Relaxed structures: I41/amd ZrSiO4(100) on Pnma SrGd2O4(100)

2 cells of ZrSiO4(100) on 2 of SrGd2O4(100), with [010] along [010]; the film is strained by +4.5% and +0.0% in the plane and −0.5% along its normal. The learned potential PET-MAD placed the film on the substrate, for up to three pairs of terminations. DFT then relaxed up to 6 Å on each side of the interface, with the rest of the substrate held and the rest of the film rigid, and the same atoms of each slab alone.

The interface (32 Gd, 160 O, 24 Si, 16 Sr and 24 Zr atoms), relaxed in r2SCAN+rVV10:
256
Lattice="6.9009 0 0 0 11.9805 0 0 0 53.76" pbc="T T F"
Sr 0.867 7.939 7.08
Sr 4.317 7.939 7.08
O 2.589 9.642 7.314
O 6.04 9.642 7.314
O 2.587 6.229 7.993
O 6.037 6.229 7.993
Gd 0.861 10.694 8.524
Gd 4.311 10.694 8.524
O 0.863 0.871 8.704
O 4.314 0.871 8.704
Gd 0.864 4.712 8.725
Gd 4.314 4.712 8.725
O 2.589 3.558 9.314
O 6.04 3.558 9.314
O 0.864 8.555 9.506
O 4.314 8.555 9.506
Gd 2.588 1.353 9.966
Gd 6.039 1.353 9.966
Gd 2.589 7.381 10.132
Gd 6.04 7.381 10.132
O 2.588 11.008 10.069
O 6.039 11.008 10.069
O 0.861 5.789 10.589
O 4.311 5.789 10.589
O 0.863 2.147 11.483
O 4.314 2.147 11.483
Sr 0.864 10.271 11.821
Sr 4.314 10.271 11.821
Sr 2.587 4.106 11.869
Sr 6.038 4.106 11.869
O 2.587 8.071 12.213
O 6.038 8.071 12.213
O 2.588 11.764 13.021
O 6.038 11.764 13.021
Gd 0.863 7.316 13.5
Gd 4.313 7.316 13.5
Gd 0.863 1.348 13.585
Gd 4.313 1.348 13.585
O 0.863 5.039 13.604
O 4.313 5.039 13.604
O 2.588 2.597 14.225
O 6.038 2.597 14.225
O 0.863 9.384 14.439
O 4.313 9.384 14.439
O 2.588 6.941 15.06
O 6.038 6.941 15.06
Gd 2.588 10.633 15.079
Gd 6.038 10.633 15.079
Gd 2.588 4.664 15.164
Gd 6.038 4.664 15.164
O 0.863 0.216 15.643
O 4.313 0.216 15.643
O 0.863 3.839 16.486
O 4.313 3.839 16.486
Sr 2.588 1.79 16.845
Sr 6.038 1.79 16.845
Sr 0.863 7.78 16.846
Sr 4.313 7.78 16.846
O 2.588 9.829 17.205
O 6.038 9.829 17.205
O 2.588 6.207 18.048
O 6.038 6.207 18.048
Gd 0.863 10.654 18.527
Gd 4.313 10.654 18.527
O 0.863 0.951 18.631
O 4.313 0.951 18.631
Gd 0.863 4.642 18.612
Gd 4.313 4.642 18.612
O 2.588 3.394 19.252
O 6.038 3.394 19.252
O 0.863 8.587 19.466
O 4.313 8.587 19.466
Gd 2.588 7.338 20.107
Gd 6.038 7.338 20.107
O 2.588 11.03 20.087
O 6.038 11.03 20.087
Gd 2.588 1.326 20.191
Gd 6.038 1.326 20.191
O 0.863 5.774 20.67
O 4.313 5.774 20.67
O 0.863 2.215 21.504
O 4.313 2.219 21.485
Sr 0.863 10.112 21.785
Sr 4.313 10.096 21.783
Sr 2.588 4.273 21.917
Sr 6.038 4.273 21.917
O 2.593 8.158 22.195
O 6.033 8.158 22.195
O 2.576 11.828 23.023
O 6.05 11.828 23.023
Gd 0.862 1.442 23.589
Gd 4.313 1.415 23.553
Gd 0.863 7.33 23.663
Gd 4.313 7.337 23.685
O 0.863 4.959 23.8
O 4.313 4.971 23.824
O 0.863 9.519 24.249
O 4.313 9.518 24.265
O 2.607 2.619 24.374
O 6.019 2.619 24.374
Gd 2.584 10.664 24.901
Gd 6.042 10.664 24.901
O 2.577 6.909 24.989
O 6.049 6.909 24.989
Gd 2.592 4.802 25.367
Gd 6.034 4.803 25.367
O 4.313 0.163 25.495
O 0.862 0.18 25.558
Sr 2.633 1.721 26.638
Sr 5.993 1.721 26.638
O 0.862 3.756 26.985
O 4.313 4.129 26.959
O 4.313 6.699 27.936
O 0.863 7.61 28.037
O 4.313 0.664 28.167
O 0.862 1.399 28.155
Zr 4.313 4.875 28.912
O 3.042 2.848 29.14
O 5.584 2.847 29.141
Zr 0.863 3.414 29.058
O 2.103 5.286 29.06
O 6.523 5.286 29.06
Si 0.863 6.369 29.089
Si 4.314 7.813 29.094
O 3.107 8.96 29.075
O 5.519 8.961 29.076
O 2.097 11.164 29.131
O 6.528 11.164 29.132
Si 0.862 0.261 29.291
Si 4.313 1.837 29.326
Zr 0.863 9.225 29.29
Zr 4.312 10.805 29.359
O 4.312 6.827 30.399
O 0.864 7.362 30.427
O 4.311 0.752 30.534
O 0.864 1.264 30.545
O 0.863 3.749 31.244
O 4.313 4.398 31.229
O 0.864 9.719 31.299
O 4.312 10.364 31.31
Zr 4.314 6.28 32.437
Zr 0.862 1.843 32.502
O 3.068 2.247 32.505
O 5.557 2.245 32.502
Si 4.314 3.316 32.462
Si 0.862 4.825 32.472
O 2.105 5.89 32.495
O 6.521 5.892 32.492
Zr 0.862 7.786 32.52
O 3.055 8.226 32.503
O 5.57 8.224 32.5
Si 4.314 9.25 32.53
Si 0.862 10.834 32.521
O 2.127 11.857 32.535
O 6.5 11.86 32.532
Zr 4.314 0.329 32.566
O 0.857 3.735 33.708
O 4.319 4.387 33.707
O 0.857 9.725 33.708
O 4.319 10.377 33.707
O 4.313 0.738 34.574
O 0.86 1.392 34.575
O 4.313 6.728 34.574
O 0.86 7.383 34.575
Si 0.861 0.29 35.782
Si 4.315 1.84 35.782
O 3.069 2.894 35.785
O 5.563 2.895 35.783
Zr 0.861 3.307 35.783
Zr 4.311 4.811 35.783
O 2.107 5.228 35.782
O 6.514 5.224 35.784
Si 0.861 6.28 35.782
Si 4.315 7.831 35.782
O 3.069 8.885 35.785
O 5.563 8.885 35.783
Zr 0.861 9.297 35.783
Zr 4.311 10.802 35.783
O 2.107 11.218 35.782
O 6.514 11.215 35.784
O 4.307 0.74 36.992
O 0.869 1.392 36.991
O 4.307 6.73 36.992
O 0.869 7.382 36.991
O 0.863 3.733 37.859
O 4.311 4.387 37.859
O 0.863 9.723 37.859
O 4.311 10.378 37.859
Zr 4.312 0.312 39.068
Zr 0.86 1.816 39.068
O 3.064 2.229 39.068
O 5.557 2.233 39.067
Si 4.311 3.285 39.067
Si 0.864 4.835 39.067
O 2.112 5.89 39.068
O 6.52 5.889 39.069
Zr 4.312 6.302 39.068
Zr 0.86 7.806 39.068
O 3.064 8.22 39.068
O 5.557 8.223 39.067
Si 4.311 9.275 39.067
Si 0.864 10.826 39.067
O 2.112 11.88 39.068
O 6.52 11.88 39.069
O 0.857 3.735 40.277
O 4.319 4.387 40.276
O 0.857 9.725 40.277
O 4.319 10.377 40.276
O 4.313 0.738 41.143
O 0.86 1.392 41.144
O 4.313 6.728 41.143
O 0.86 7.383 41.144
O 3.064 2.884 42.345
O 5.56 2.885 42.346
O 2.11 5.235 42.345
O 6.514 5.236 42.348
O 3.064 8.875 42.345
O 5.56 8.875 42.346
O 2.11 11.226 42.345
O 6.514 11.226 42.348
Si 0.862 0.296 42.351
Si 4.312 1.833 42.352
Zr 0.861 3.325 42.353
Zr 4.312 4.794 42.352
Si 0.862 6.286 42.351
Si 4.312 7.824 42.352
Zr 0.861 9.315 42.353
Zr 4.312 10.784 42.352
O 4.311 0.715 43.558
O 0.861 1.415 43.558
O 4.311 6.705 43.558
O 0.861 7.405 43.558
O 0.863 3.793 44.403
O 4.309 4.327 44.404
O 0.863 9.783 44.403
O 4.309 10.317 44.404
Zr 4.311 0.238 45.592
Zr 0.86 1.886 45.593
Zr 4.311 6.228 45.592
Zr 0.86 7.876 45.593
Si 4.312 3.317 45.74
Si 0.862 4.799 45.742
Si 4.312 9.307 45.74
Si 0.862 10.79 45.742
O 3.093 2.198 45.76
O 5.531 2.198 45.756
O 2.08 5.921 45.76
O 6.545 5.92 45.761
O 3.093 8.188 45.76
O 5.531 8.188 45.756
O 2.08 11.911 45.76
O 6.545 11.91 45.761
O 0.861 3.562 46.789
O 4.314 4.554 46.788
O 0.861 9.552 46.789
O 4.314 10.544 46.788

The strained slab of I41/amd ZrSiO4(100) alone (96 O, 24 Si and 24 Zr atoms), relaxed in r2SCAN+rVV10:
144
Lattice="6.9009 0 0 0 11.9805 0 0 0 32" pbc="T T F"
O 4.313 0.572 6.64
O 0.862 1.568 6.64
O 4.313 6.562 6.64
O 0.862 7.558 6.64
Si 0.863 0.328 7.687
Si 4.313 1.812 7.686
O 3.096 2.934 7.668
O 5.529 2.933 7.669
O 2.079 5.196 7.669
O 6.547 5.197 7.669
Si 0.863 6.318 7.687
Si 4.313 7.802 7.687
O 3.096 8.924 7.668
O 5.529 8.924 7.669
O 2.079 11.187 7.669
O 6.547 11.187 7.669
Zr 0.862 3.245 7.83
Zr 4.313 4.885 7.83
Zr 0.862 9.236 7.83
Zr 4.313 10.875 7.83
O 4.312 0.804 9.02
O 0.863 1.336 9.02
O 4.312 6.794 9.02
O 0.863 7.327 9.02
O 0.863 3.711 9.869
O 4.312 4.419 9.869
O 0.863 9.702 9.869
O 4.312 10.409 9.869
Zr 4.313 0.332 11.074
Zr 0.862 1.808 11.074
O 3.063 2.247 11.077
O 5.562 2.245 11.073
Si 4.314 3.296 11.073
Si 0.862 4.835 11.073
O 2.112 5.884 11.077
O 6.514 5.886 11.073
Zr 4.313 6.322 11.074
Zr 0.862 7.798 11.074
O 3.063 8.237 11.077
O 5.562 8.235 11.074
Si 4.314 9.286 11.073
Si 0.862 10.825 11.073
O 2.112 11.874 11.076
O 6.514 11.876 11.073
O 0.857 3.74 12.283
O 4.319 4.392 12.282
O 0.857 9.73 12.283
O 4.319 10.382 12.282
O 4.313 0.743 13.149
O 0.86 1.397 13.149
O 4.313 6.733 13.149
O 0.86 7.387 13.149
Si 0.861 0.295 14.357
Si 4.315 1.845 14.357
O 3.069 2.899 14.36
O 5.563 2.9 14.358
Zr 0.862 3.312 14.358
Zr 4.311 4.816 14.358
O 2.107 5.233 14.357
O 6.514 5.229 14.358
Si 0.861 6.285 14.357
Si 4.315 7.835 14.357
O 3.069 8.889 14.36
O 5.563 8.89 14.358
Zr 0.862 9.302 14.358
Zr 4.311 10.806 14.358
O 2.107 11.223 14.357
O 6.514 11.22 14.358
O 4.308 0.745 15.567
O 0.869 1.397 15.566
O 4.308 6.735 15.567
O 0.869 7.387 15.566
O 0.863 3.738 16.434
O 4.311 4.392 16.434
O 0.863 9.728 16.434
O 4.311 10.383 16.434
Zr 4.312 0.317 17.643
Zr 0.86 1.821 17.643
O 3.064 2.234 17.643
O 5.558 2.238 17.642
Si 4.311 3.29 17.642
Si 0.865 4.84 17.642
O 2.112 5.895 17.643
O 6.52 5.894 17.644
Zr 4.312 6.307 17.643
Zr 0.86 7.811 17.643
O 3.064 8.224 17.643
O 5.558 8.228 17.642
Si 4.311 9.28 17.642
Si 0.865 10.831 17.642
O 2.112 11.885 17.643
O 6.52 11.885 17.644
O 0.857 3.74 18.852
O 4.319 4.392 18.851
O 0.857 9.73 18.852
O 4.319 10.382 18.851
O 4.313 0.743 19.718
O 0.86 1.397 19.718
O 4.313 6.733 19.718
O 0.86 7.387 19.718
Si 0.862 0.301 20.926
Si 4.312 1.838 20.927
O 3.064 2.889 20.92
O 5.561 2.89 20.92
Zr 0.861 3.33 20.927
Zr 4.312 4.798 20.927
O 2.11 5.24 20.92
O 6.514 5.241 20.923
Si 0.862 6.291 20.926
Si 4.312 7.829 20.927
O 3.064 8.88 20.92
O 5.561 8.88 20.92
Zr 0.861 9.32 20.927
Zr 4.312 10.789 20.927
O 2.11 11.23 20.92
O 6.514 11.231 20.923
O 4.311 0.72 22.133
O 0.862 1.42 22.133
O 4.311 6.71 22.133
O 0.862 7.41 22.133
O 0.863 3.798 22.978
O 4.309 4.332 22.979
O 0.863 9.788 22.978
O 4.309 10.322 22.979
Zr 4.311 0.243 24.167
Zr 0.86 1.891 24.167
Zr 4.311 6.233 24.167
Zr 0.86 7.881 24.167
O 3.093 2.203 24.335
O 5.531 2.203 24.331
Si 4.312 3.322 24.315
Si 0.862 4.804 24.317
O 2.081 5.926 24.335
O 6.545 5.925 24.336
O 3.093 8.193 24.335
O 5.531 8.193 24.331
Si 4.312 9.312 24.315
Si 0.862 10.794 24.317
O 2.081 11.916 24.335
O 6.545 11.915 24.336
O 0.861 3.567 25.364
O 4.314 4.559 25.363
O 0.861 9.557 25.364
O 4.314 10.549 25.363
